Relaxed structures from a DFT study of Cl at the Σ5 (210)[001] symmetric tilt grain boundary in fcc Rh

They can include metastable forms and reference structures, such as a clean host or a free molecule. Learned potentials proposed many of the starting structures, and made any amorphous part.

A periodic cell (ClRh150), relaxed in r2SCAN with the first 25 atoms held:
151
Lattice="9.5015 -4.2492 0 0 8.4984 0 0 0 26.248" pbc="T T T"
Rh 6.651 -1.635 1.146
Rh 0.95 2.614 1.146
Rh 4.751 2.614 1.146
Rh 8.551 2.614 1.146
Rh 2.85 6.863 1.146
Rh 8.551 -3.368 1.787
Rh 2.85 0.881 1.787
Rh 6.651 0.881 1.787
Rh 0.95 5.13 1.787
Rh 4.751 5.13 1.787
Rh 8.551 -3.421 24.378
Rh 2.85 0.828 24.378
Rh 6.651 0.828 24.378
Rh 0.95 5.077 24.378
Rh 4.751 5.077 24.378
Rh 6.651 -1.704 25.025
Rh 0.95 2.545 25.025
Rh 4.751 2.545 25.025
Rh 8.551 2.545 25.025
Rh 2.85 6.794 25.025
Rh 0.95 0.021 26.214
Rh 4.751 0.021 26.214
Rh 8.551 0.021 26.214
Rh 2.85 4.27 26.214
Rh 6.651 4.27 26.214
Rh 4.751 -0.819 2.681
Rh 8.552 -0.819 2.683
Rh 2.851 3.431 2.682
Rh 6.65 3.433 2.68
Rh 0.951 7.681 2.681
Rh 6.651 -2.544 3.567
Rh 0.952 1.705 3.566
Rh 4.751 1.706 3.564
Rh 8.551 1.708 3.557
Rh 2.849 5.955 3.564
Rh 2.851 0.022 4.36
Rh 6.651 0.021 4.36
Rh 0.95 4.269 4.361
Rh 4.75 4.271 4.363
Rh 8.552 4.271 4.362
Rh 4.749 -1.685 5.226
Rh 8.553 -1.686 5.229
Rh 2.849 2.565 5.23
Rh 6.651 2.567 5.223
Rh 0.95 6.817 5.223
Rh 0.952 0.868 6.105
Rh 4.751 0.871 6.095
Rh 8.553 0.876 6.081
Rh 2.846 5.115 6.1
Rh 6.655 5.115 6.103
Rh 2.849 -0.821 6.885
Rh 6.66 -0.82 6.877
Rh 0.947 3.429 6.892
Rh 4.749 3.431 6.889
Rh 8.556 3.428 6.885
Rh 8.557 -2.526 7.774
Rh 2.853 1.728 7.765
Rh 6.652 1.737 7.755
Rh 0.947 5.981 7.761
Rh 4.748 5.973 7.755
Rh 0.95 0.02 8.639
Rh 4.762 0.021 8.602
Rh 8.553 0.03 8.609
Rh 2.844 4.276 8.635
Rh 6.654 4.27 8.631
Rh 6.63 -1.673 9.403
Rh 0.962 2.587 9.431
Rh 4.75 2.589 9.43
Rh 8.554 2.584 9.425
Rh 2.859 6.838 9.417
Rh 8.543 -3.414 10.329
Rh 2.887 0.852 10.28
Rh 6.628 0.903 10.283
Rh 0.962 5.116 10.323
Rh 4.753 5.114 10.293
Rh 8.428 -0.812 11.063
Rh 4.783 -0.811 11.204
Rh 2.866 3.425 11.217
Rh 6.637 3.42 11.228
Rh 0.959 7.596 11.208
Rh 1.071 1.543 11.84
Rh 6.611 -2.571 11.889
Rh 4.746 1.704 11.886
Rh 8.513 1.723 11.882
Rh 2.954 6.003 11.858
Cl 9.285 -1.24 13.08
Rh 2.893 -0.02 13.087
Rh 6.549 0.057 13.082
Rh 4.751 4.227 13.088
Rh 8.534 4.166 13.093
Rh 1.14 4.747 13.075
Rh 6.618 -2.613 14.279
Rh 1.054 1.51 14.33
Rh 4.742 1.666 14.283
Rh 8.509 1.684 14.287
Rh 2.956 5.969 14.309
Rh 2.86 3.39 14.941
Rh 6.637 3.384 14.939
Rh 4.785 -0.846 14.958
Rh 0.958 7.561 14.959
Rh 8.427 -0.852 15.103
Rh 8.541 -3.454 15.839
Rh 0.961 5.079 15.839
Rh 2.881 0.813 15.88
Rh 6.627 0.864 15.881
Rh 4.752 5.074 15.87
Rh 0.96 2.546 16.735
Rh 4.746 2.547 16.733
Rh 8.553 2.541 16.741
Rh 2.858 6.797 16.747
Rh 6.628 -1.716 16.762
Rh 0.95 -0.024 17.528
Rh 2.842 4.233 17.527
Rh 6.651 4.225 17.535
Rh 4.759 -0.022 17.559
Rh 8.551 -0.014 17.557
Rh 8.555 -2.573 18.393
Rh 2.851 1.683 18.4
Rh 6.65 1.692 18.41
Rh 0.945 5.934 18.405
Rh 4.746 5.927 18.41
Rh 2.849 -0.871 19.28
Rh 6.658 -0.87 19.287
Rh 0.945 3.38 19.273
Rh 4.747 3.382 19.275
Rh 8.555 3.379 19.281
Rh 0.951 0.816 20.058
Rh 4.749 0.819 20.067
Rh 8.552 0.825 20.081
Rh 2.845 5.064 20.062
Rh 6.654 5.064 20.06
Rh 4.749 -1.736 20.941
Rh 8.552 -1.736 20.939
Rh 2.849 2.514 20.937
Rh 6.65 2.516 20.943
Rh 0.95 6.765 20.944
Rh 2.85 -0.032 21.807
Rh 6.651 -0.033 21.807
Rh 0.949 4.215 21.806
Rh 4.749 4.217 21.803
Rh 8.552 4.217 21.806
Rh 6.651 -2.599 22.596
Rh 0.951 1.65 22.596
Rh 4.751 1.651 22.599
Rh 8.55 1.653 22.605
Rh 2.849 5.899 22.598
Rh 4.751 -0.871 23.487
Rh 8.552 -0.872 23.485
Rh 2.851 3.378 23.485
Rh 6.65 3.381 23.487
Rh 0.95 7.629 23.486

A periodic cell (ClRh149), relaxed in r2SCAN with the first 25 atoms held:
150
Lattice="9.5015 -4.2492 0 0 8.4984 0 0 0 26.248" pbc="T T T"
Rh 6.651 -1.635 1.146
Rh 0.95 2.614 1.146
Rh 4.751 2.614 1.146
Rh 8.551 2.614 1.146
Rh 2.85 6.863 1.146
Rh 8.551 -3.368 1.787
Rh 2.85 0.881 1.787
Rh 6.651 0.881 1.787
Rh 0.95 5.13 1.787
Rh 4.751 5.13 1.787
Rh 8.551 -3.421 24.378
Rh 2.85 0.828 24.378
Rh 6.651 0.828 24.378
Rh 0.95 5.077 24.378
Rh 4.751 5.077 24.378
Rh 6.651 -1.704 25.025
Rh 0.95 2.545 25.025
Rh 4.751 2.545 25.025
Rh 8.551 2.545 25.025
Rh 2.85 6.794 25.025
Rh 0.95 0.021 26.214
Rh 4.751 0.021 26.214
Rh 8.551 0.021 26.214
Rh 2.85 4.27 26.214
Rh 6.651 4.27 26.214
Rh 4.751 -0.828 2.69
Rh 8.552 -0.827 2.689
Rh 2.851 3.422 2.688
Rh 6.651 3.422 2.689
Rh 0.95 7.67 2.69
Rh 6.651 -2.557 3.573
Rh 0.95 1.693 3.57
Rh 4.751 1.692 3.57
Rh 8.551 1.692 3.573
Rh 2.85 5.941 3.574
Rh 2.85 0.004 4.371
Rh 6.65 0.003 4.372
Rh 0.949 4.253 4.372
Rh 4.751 4.253 4.372
Rh 8.551 4.252 4.372
Rh 4.75 -1.709 5.239
Rh 8.552 -1.708 5.237
Rh 2.85 2.545 5.234
Rh 6.649 2.541 5.238
Rh 0.95 6.79 5.239
Rh 0.951 0.839 6.111
Rh 4.75 0.839 6.111
Rh 8.551 0.838 6.115
Rh 2.851 5.087 6.117
Rh 6.652 5.087 6.116
Rh 2.85 -0.856 6.903
Rh 6.652 -0.857 6.902
Rh 0.95 3.393 6.909
Rh 4.751 3.392 6.909
Rh 8.55 3.392 6.902
Rh 8.555 -2.56 7.779
Rh 2.851 1.694 7.769
Rh 6.649 1.69 7.779
Rh 0.949 5.939 7.781
Rh 4.753 5.939 7.781
Rh 0.946 -0.02 8.636
Rh 4.755 -0.02 8.636
Rh 8.552 -0.023 8.648
Rh 6.65 4.227 8.649
Rh 2.851 4.228 8.652
Rh 6.658 -1.71 9.447
Rh 8.544 2.539 9.447
Rh 2.85 6.784 9.44
Rh 0.952 2.538 9.456
Rh 4.749 2.538 9.456
Rh 8.543 -3.433 10.333
Rh 2.85 0.812 10.301
Rh 6.66 0.816 10.333
Rh 0.942 5.059 10.331
Rh 4.758 5.058 10.331
Rh 4.774 -0.9 11.193
Rh 8.558 -0.885 11.248
Rh 6.644 3.364 11.247
Rh 0.927 7.598 11.193
Rh 2.851 3.342 11.257
Rh 6.651 -2.608 11.891
Rh 0.96 1.599 11.876
Rh 4.741 1.598 11.875
Rh 8.552 1.641 11.89
Rh 2.85 5.841 11.862
Rh 2.85 -0.173 12.85
Rh 6.666 -0.009 13.051
Rh 8.539 4.239 13.051
Rh 0.951 4.257 13.068
Rh 4.75 4.258 13.068
Rh 6.66 -2.534 14.266
Rh 8.541 1.716 14.266
Rh 0.853 1.828 14.252
Rh 4.849 1.829 14.25
Rh 2.849 5.953 14.258
Rh 4.773 -0.828 14.925
Rh 8.516 -0.798 14.922
Rh 2.85 3.484 14.932
Rh 6.687 3.451 14.923
Rh 0.929 7.672 14.925
Cl 2.853 0.66 15.005
Rh 0.938 5.119 15.82
Rh 4.763 5.119 15.82
Rh 8.567 -3.352 15.851
Rh 6.635 0.897 15.851
Rh 6.644 -1.638 16.708
Rh 0.949 2.604 16.734
Rh 4.752 2.604 16.734
Rh 8.56 2.611 16.708
Rh 2.85 6.811 16.736
Rh 0.951 0.036 17.527
Rh 4.75 0.035 17.527
Rh 8.546 0.041 17.518
Rh 2.85 4.256 17.512
Rh 6.657 4.29 17.518
Rh 8.544 -2.521 18.381
Rh 2.851 1.734 18.36
Rh 6.658 1.728 18.381
Rh 0.95 5.974 18.375
Rh 4.752 5.973 18.375
Rh 2.851 -0.818 19.246
Rh 6.65 -0.83 19.264
Rh 0.949 3.418 19.267
Rh 4.751 3.418 19.267
Rh 8.551 3.42 19.264
Rh 0.954 0.857 20.041
Rh 4.748 0.857 20.041
Rh 8.553 0.854 20.05
Rh 2.851 5.104 20.045
Rh 6.65 5.103 20.05
Rh 4.748 -1.706 20.923
Rh 8.545 -1.704 20.92
Rh 2.851 2.546 20.932
Rh 6.658 2.546 20.92
Rh 0.953 6.792 20.923
Rh 2.85 -0.008 21.79
Rh 6.649 -0.009 21.798
Rh 0.947 4.239 21.796
Rh 4.753 4.239 21.796
Rh 8.553 4.24 21.798
Rh 6.649 -2.581 22.59
Rh 0.946 1.667 22.589
Rh 4.755 1.668 22.589
Rh 8.554 1.668 22.59
Rh 2.851 5.919 22.588
Rh 4.75 -0.86 23.477
Rh 8.551 -0.861 23.478
Rh 2.851 3.383 23.467
Rh 6.652 3.388 23.478
Rh 0.951 7.638 23.477

A periodic cell (ClRh149), relaxed in r2SCAN with the first 25 atoms held:
150
Lattice="9.5015 -4.2492 0 0 8.4984 0 0 0 26.248" pbc="T T T"
Rh 6.651 -1.635 1.146
Rh 0.95 2.614 1.146
Rh 4.751 2.614 1.146
Rh 8.551 2.614 1.146
Rh 2.85 6.863 1.146
Rh 8.551 -3.368 1.787
Rh 2.85 0.881 1.787
Rh 6.651 0.881 1.787
Rh 0.95 5.13 1.787
Rh 4.751 5.13 1.787
Rh 8.551 -3.421 24.378
Rh 2.85 0.828 24.378
Rh 6.651 0.828 24.378
Rh 0.95 5.077 24.378
Rh 4.751 5.077 24.378
Rh 6.651 -1.704 25.025
Rh 0.95 2.545 25.025
Rh 4.751 2.545 25.025
Rh 8.551 2.545 25.025
Rh 2.85 6.794 25.025
Rh 0.95 0.021 26.214
Rh 4.751 0.021 26.214
Rh 8.551 0.021 26.214
Rh 2.85 4.27 26.214
Rh 6.651 4.27 26.214
Rh 4.753 -0.816 2.691
Rh 8.554 -0.818 2.693
Rh 2.854 3.432 2.692
Rh 6.654 3.433 2.691
Rh 0.952 7.681 2.692
Rh 6.656 -2.538 3.578
Rh 0.955 1.71 3.577
Rh 4.756 1.711 3.576
Rh 8.556 1.709 3.579
Rh 2.857 5.959 3.578
Rh 2.857 0.027 4.376
Rh 6.657 0.026 4.378
Rh 0.957 4.275 4.378
Rh 4.759 4.276 4.378
Rh 8.557 4.276 4.376
Rh 4.758 -1.678 5.245
Rh 8.559 -1.678 5.247
Rh 2.858 2.571 5.246
Rh 6.659 2.571 5.245
Rh 0.958 6.82 5.243
Rh 0.961 0.876 6.125
Rh 4.759 0.878 6.124
Rh 8.563 0.874 6.126
Rh 2.86 5.123 6.125
Rh 6.665 5.127 6.125
Rh 2.859 -0.814 6.909
Rh 6.661 -0.814 6.915
Rh 0.962 3.433 6.921
Rh 4.765 3.438 6.913
Rh 8.564 3.437 6.91
Rh 8.571 -2.509 7.798
Rh 2.856 1.737 7.793
Rh 6.667 1.739 7.788
Rh 0.962 5.988 7.792
Rh 4.762 5.988 7.79
Rh 0.963 0.039 8.669
Rh 4.764 0.035 8.652
Rh 8.572 0.032 8.664
Rh 2.861 4.283 8.663
Rh 6.672 4.288 8.66
Rh 4.76 2.597 9.446
Rh 6.671 -1.646 9.462
Rh 0.966 2.588 9.493
Rh 8.571 2.606 9.455
Rh 2.861 6.854 9.454
Rh 6.667 0.877 10.33
Rh 0.966 5.124 10.345
Rh 4.768 5.123 10.329
Rh 8.578 -3.367 10.363
Rh 2.865 0.872 10.352
Rh 4.783 -0.829 11.227
Rh 6.649 3.415 11.223
Rh 8.567 -0.831 11.271
Rh 2.89 3.435 11.25
Rh 0.977 7.68 11.253
Rh 6.665 -2.55 11.894
Rh 4.777 1.7 11.891
Rh 8.56 1.702 11.881
Rh 2.884 5.954 11.885
Rh 1.045 1.769 11.99
Rh 2.953 -0.062 13.014
Rh 8.414 4.15 13.011
Rh 0.978 4.364 13.033
Rh 6.644 -0.012 13.068
Rh 4.758 4.232 13.08
Cl 0.441 1.394 14.147
Rh 6.596 -2.588 14.272
Rh 4.724 1.66 14.269
Rh 8.516 1.658 14.265
Rh 2.867 5.904 14.266
Rh 4.738 -0.86 14.909
Rh 8.518 -0.855 14.892
Rh 2.87 3.393 14.918
Rh 6.617 3.368 14.927
Rh 0.983 7.614 14.909
Rh 2.852 0.839 15.82
Rh 6.64 0.811 15.815
Rh 0.944 5.071 15.793
Rh 4.74 5.077 15.836
Rh 8.473 -3.429 15.896
Rh 6.617 -1.707 16.719
Rh 4.74 2.54 16.709
Rh 8.538 2.541 16.706
Rh 0.951 2.556 16.71
Rh 2.835 6.802 16.7
Rh 0.949 -0.004 17.491
Rh 4.739 -0.018 17.514
Rh 8.543 -0.019 17.492
Rh 2.834 4.229 17.495
Rh 6.627 4.222 17.533
Rh 8.536 -2.557 18.387
Rh 2.836 1.689 18.371
Rh 6.645 1.686 18.376
Rh 0.943 5.938 18.369
Rh 4.73 5.934 18.384
Rh 6.63 -0.859 19.247
Rh 0.937 3.381 19.248
Rh 2.838 -0.867 19.253
Rh 4.738 3.38 19.255
Rh 8.545 3.381 19.254
Rh 0.94 0.821 20.04
Rh 4.738 0.823 20.043
Rh 8.543 0.819 20.035
Rh 2.841 5.067 20.037
Rh 6.641 5.07 20.049
Rh 4.741 -1.732 20.926
Rh 8.539 -1.732 20.922
Rh 2.843 2.516 20.922
Rh 6.645 2.515 20.923
Rh 0.943 6.765 20.92
Rh 2.843 -0.031 21.79
Rh 6.645 -0.031 21.79
Rh 0.941 4.213 21.778
Rh 4.744 4.218 21.791
Rh 8.546 4.218 21.79
Rh 6.647 -2.597 22.587
Rh 0.946 1.649 22.589
Rh 4.746 1.653 22.586
Rh 8.548 1.651 22.585
Rh 2.844 5.9 22.586
Rh 4.749 -0.871 23.477
Rh 8.55 -0.87 23.477
Rh 2.846 3.378 23.475
Rh 6.649 3.377 23.475
Rh 0.948 7.625 23.475

A periodic cell (ClRh149), relaxed in r2SCAN with the first 25 atoms held:
150
Lattice="9.5015 -4.2492 0 0 8.4984 0 0 0 26.248" pbc="T T T"
Rh 6.651 -1.635 1.146
Rh 0.95 2.614 1.146
Rh 4.751 2.614 1.146
Rh 8.551 2.614 1.146
Rh 2.85 6.863 1.146
Rh 8.551 -3.368 1.787
Rh 2.85 0.881 1.787
Rh 6.651 0.881 1.787
Rh 0.95 5.13 1.787
Rh 4.751 5.13 1.787
Rh 8.551 -3.421 24.378
Rh 2.85 0.828 24.378
Rh 6.651 0.828 24.378
Rh 0.95 5.077 24.378
Rh 4.751 5.077 24.378
Rh 6.651 -1.704 25.025
Rh 0.95 2.545 25.025
Rh 4.751 2.545 25.025
Rh 8.551 2.545 25.025
Rh 2.85 6.794 25.025
Rh 0.95 0.021 26.214
Rh 4.751 0.021 26.214
Rh 8.551 0.021 26.214
Rh 2.85 4.27 26.214
Rh 6.651 4.27 26.214
Rh 4.753 -0.819 2.692
Rh 8.556 -0.819 2.692
Rh 2.853 3.432 2.69
Rh 6.654 3.431 2.691
Rh 0.953 7.677 2.693
Rh 6.656 -2.542 3.576
Rh 0.954 1.704 3.573
Rh 4.755 1.708 3.575
Rh 8.558 1.705 3.575
Rh 2.854 5.955 3.577
Rh 2.856 0.023 4.375
Rh 6.657 0.022 4.376
Rh 0.958 4.267 4.388
Rh 4.756 4.272 4.376
Rh 8.558 4.271 4.377
Rh 4.755 -1.684 5.242
Rh 8.559 -1.684 5.244
Rh 2.861 2.568 5.244
Rh 6.661 2.568 5.24
Rh 0.958 6.815 5.246
Rh 0.961 0.872 6.121
Rh 4.761 0.872 6.113
Rh 8.562 0.869 6.125
Rh 2.859 5.119 6.127
Rh 6.663 5.123 6.118
Rh 2.856 -0.821 6.91
Rh 6.663 -0.82 6.91
Rh 0.963 3.429 6.917
Rh 4.771 3.438 6.916
Rh 8.564 3.43 6.912
Rh 8.565 -2.514 7.793
Rh 2.866 1.737 7.776
Rh 6.671 1.729 7.781
Rh 0.96 5.983 7.796
Rh 4.757 5.979 7.787
Rh 4.773 0.015 8.631
Rh 6.663 4.273 8.648
Rh 0.951 0.039 8.671
Rh 8.567 0.024 8.668
Rh 2.859 4.272 8.672
Rh 4.784 2.584 9.445
Rh 6.66 -1.67 9.455
Rh 0.951 2.596 9.454
Rh 8.565 2.592 9.462
Rh 2.864 6.831 9.457
Rh 8.546 -3.371 10.339
Rh 2.93 0.868 10.269
Rh 6.658 0.864 10.327
Rh 4.767 5.102 10.347
Rh 0.955 5.105 10.371
Rh 4.781 -0.845 11.24
Rh 8.531 -0.822 11.243
Rh 2.887 3.432 11.264
Rh 6.665 3.424 11.255
Rh 0.913 7.638 11.254
Rh 6.677 -2.547 11.902
Rh 4.805 1.706 11.898
Rh 8.533 1.687 11.902
Rh 2.888 5.939 11.901
Cl 1.431 1.359 12.013
Rh 6.643 -0.017 13.095
Rh 4.756 4.237 13.104
Rh 0.922 4.344 13.126
Rh 2.98 -0.109 13.174
Rh 8.445 4.174 13.164
Rh 0.859 1.734 14.178
Rh 6.625 -2.59 14.279
Rh 4.734 1.657 14.274
Rh 8.516 1.667 14.283
Rh 2.84 5.914 14.285
Rh 4.753 -0.87 14.942
Rh 8.515 -0.848 14.91
Rh 2.833 3.385 14.89
Rh 6.618 3.385 14.938
Rh 0.922 7.645 14.916
Rh 8.537 -3.415 15.815
Rh 2.821 0.845 15.806
Rh 6.633 0.834 15.835
Rh 0.933 5.086 15.818
Rh 4.732 5.087 15.834
Rh 6.642 -1.694 16.718
Rh 0.934 2.547 16.673
Rh 4.729 2.562 16.703
Rh 8.539 2.563 16.712
Rh 2.83 6.813 16.71
Rh 0.937 -0.005 17.498
Rh 4.73 -0.005 17.506
Rh 8.541 -0.01 17.502
Rh 2.829 4.238 17.5
Rh 6.638 4.241 17.512
Rh 8.545 -2.557 18.374
Rh 2.83 1.695 18.37
Rh 6.638 1.694 18.376
Rh 0.938 5.942 18.375
Rh 4.735 5.943 18.378
Rh 0.937 3.385 19.245
Rh 4.74 3.387 19.25
Rh 2.837 -0.86 19.256
Rh 6.637 -0.86 19.252
Rh 8.541 3.387 19.257
Rh 0.939 0.825 20.038
Rh 4.737 0.827 20.038
Rh 8.542 0.823 20.038
Rh 2.839 5.072 20.037
Rh 6.643 5.076 20.04
Rh 4.742 -1.728 20.923
Rh 8.543 -1.728 20.922
Rh 2.842 2.521 20.921
Rh 6.643 2.521 20.922
Rh 0.942 6.77 20.924
Rh 2.843 -0.027 21.792
Rh 6.643 -0.028 21.789
Rh 0.943 4.221 21.79
Rh 4.745 4.222 21.789
Rh 8.545 4.222 21.791
Rh 6.645 -2.594 22.586
Rh 0.944 1.655 22.586
Rh 4.746 1.656 22.586
Rh 8.545 1.654 22.585
Rh 2.846 5.903 22.584
Rh 4.748 -0.869 23.477
Rh 8.548 -0.869 23.475
Rh 2.848 3.379 23.474
Rh 6.648 3.38 23.475
Rh 0.948 7.629 23.476

A periodic cell (ClRh149), relaxed in r2SCAN with the first 25 atoms held:
150
Lattice="9.5015 -4.2492 0 0 8.4984 0 0 0 26.248" pbc="T T T"
Rh 6.651 -1.635 1.146
Rh 0.95 2.614 1.146
Rh 4.751 2.614 1.146
Rh 8.551 2.614 1.146
Rh 2.85 6.863 1.146
Rh 8.551 -3.368 1.787
Rh 2.85 0.881 1.787
Rh 6.651 0.881 1.787
Rh 0.95 5.13 1.787
Rh 4.751 5.13 1.787
Rh 8.551 -3.421 24.378
Rh 2.85 0.828 24.378
Rh 6.651 0.828 24.378
Rh 0.95 5.077 24.378
Rh 4.751 5.077 24.378
Rh 6.651 -1.704 25.025
Rh 0.95 2.545 25.025
Rh 4.751 2.545 25.025
Rh 8.551 2.545 25.025
Rh 2.85 6.794 25.025
Rh 0.95 0.021 26.214
Rh 4.751 0.021 26.214
Rh 8.551 0.021 26.214
Rh 2.85 4.27 26.214
Rh 6.651 4.27 26.214
Rh 4.748 -0.816 2.691
Rh 8.549 -0.817 2.692
Rh 2.849 3.432 2.693
Rh 6.649 3.432 2.692
Rh 0.948 7.681 2.692
Rh 6.646 -2.539 3.577
Rh 0.945 1.709 3.577
Rh 4.746 1.711 3.577
Rh 8.545 1.709 3.578
Rh 2.846 5.958 3.579
Rh 2.844 0.026 4.376
Rh 6.643 0.025 4.378
Rh 0.943 4.275 4.377
Rh 4.745 4.276 4.378
Rh 8.545 4.275 4.376
Rh 4.742 -1.678 5.244
Rh 8.543 -1.678 5.245
Rh 2.841 2.571 5.247
Rh 6.643 2.57 5.245
Rh 0.942 6.82 5.244
Rh 0.94 0.875 6.125
Rh 4.738 0.877 6.125
Rh 8.543 0.873 6.125
Rh 2.84 5.123 6.127
Rh 6.643 5.126 6.124
Rh 2.838 -0.812 6.91
Rh 6.637 -0.812 6.913
Rh 0.939 3.432 6.921
Rh 4.741 3.435 6.915
Rh 8.543 3.435 6.909
Rh 8.547 -2.512 7.793
Rh 2.832 1.739 7.797
Rh 6.641 1.739 7.79
Rh 0.94 5.987 7.792
Rh 4.737 5.987 7.788
Rh 0.938 0.038 8.669
Rh 4.731 0.037 8.659
Rh 8.542 0.033 8.663
Rh 2.83 4.28 8.665
Rh 6.64 4.284 8.653
Rh 6.644 -1.654 9.446
Rh 0.936 2.587 9.495
Rh 4.731 2.602 9.461
Rh 8.541 2.604 9.454
Rh 2.831 6.854 9.455
Rh 6.635 0.872 10.329
Rh 0.934 5.123 10.346
Rh 4.734 5.125 10.33
Rh 8.537 -3.377 10.351
Rh 2.823 0.882 10.361
Rh 4.754 -0.836 11.221
Rh 6.619 3.419 11.227
Rh 8.514 -0.815 11.253
Rh 2.835 3.417 11.273
Rh 0.923 7.679 11.251
Rh 6.626 -2.55 11.89
Rh 4.738 1.696 11.893
Rh 8.518 1.704 11.886
Rh 2.844 5.949 11.881
Rh 0.86 1.769 11.99
Rh 2.992 -0.099 13.007
Rh 8.445 4.186 13.009
Rh 0.925 4.358 13.039
Rh 6.644 -0.019 13.079
Rh 4.759 4.238 13.069
Cl 1.43 1.348 14.147
Rh 6.673 -2.587 14.268
Rh 4.801 1.666 14.271
Rh 8.531 1.653 14.266
Rh 2.886 5.906 14.265
Rh 4.782 -0.879 14.926
Rh 8.531 -0.855 14.919
Rh 2.884 3.398 14.895
Rh 6.665 3.39 14.909
Rh 0.915 7.609 14.909
Rh 8.547 -3.408 15.823
Rh 6.659 0.828 15.836
Rh 0.955 5.07 15.792
Rh 4.764 5.064 15.817
Rh 2.927 0.828 15.895
Rh 6.66 -1.71 16.709
Rh 4.783 2.544 16.718
Rh 0.948 2.556 16.711
Rh 8.565 2.553 16.701
Rh 2.862 6.79 16.706
Rh 0.95 -0.003 17.493
Rh 4.772 -0.026 17.533
Rh 8.567 -0.018 17.495
Rh 2.858 4.23 17.491
Rh 6.662 4.231 17.515
Rh 8.564 -2.559 18.372
Rh 2.863 1.693 18.388
Rh 6.669 1.685 18.384
Rh 0.958 5.939 18.369
Rh 4.756 5.936 18.377
Rh 0.962 3.382 19.248
Rh 4.771 3.391 19.247
Rh 2.856 -0.869 19.255
Rh 6.662 -0.867 19.254
Rh 8.562 3.383 19.253
Rh 0.96 0.821 20.041
Rh 4.76 0.822 20.049
Rh 8.561 0.819 20.037
Rh 2.859 5.069 20.035
Rh 6.663 5.073 20.044
Rh 4.756 -1.734 20.924
Rh 8.559 -1.733 20.923
Rh 2.862 2.518 20.922
Rh 6.661 2.518 20.926
Rh 0.958 6.765 20.92
Rh 2.855 -0.031 21.791
Rh 6.657 -0.031 21.791
Rh 0.958 4.214 21.778
Rh 4.756 4.218 21.79
Rh 8.558 4.218 21.79
Rh 6.656 -2.597 22.586
Rh 0.955 1.649 22.589
Rh 4.755 1.653 22.587
Rh 8.559 1.651 22.587
Rh 2.854 5.9 22.585
Rh 4.754 -0.872 23.475
Rh 8.556 -0.871 23.475
Rh 2.852 3.379 23.477
Rh 6.654 3.378 23.476
Rh 0.953 7.625 23.475
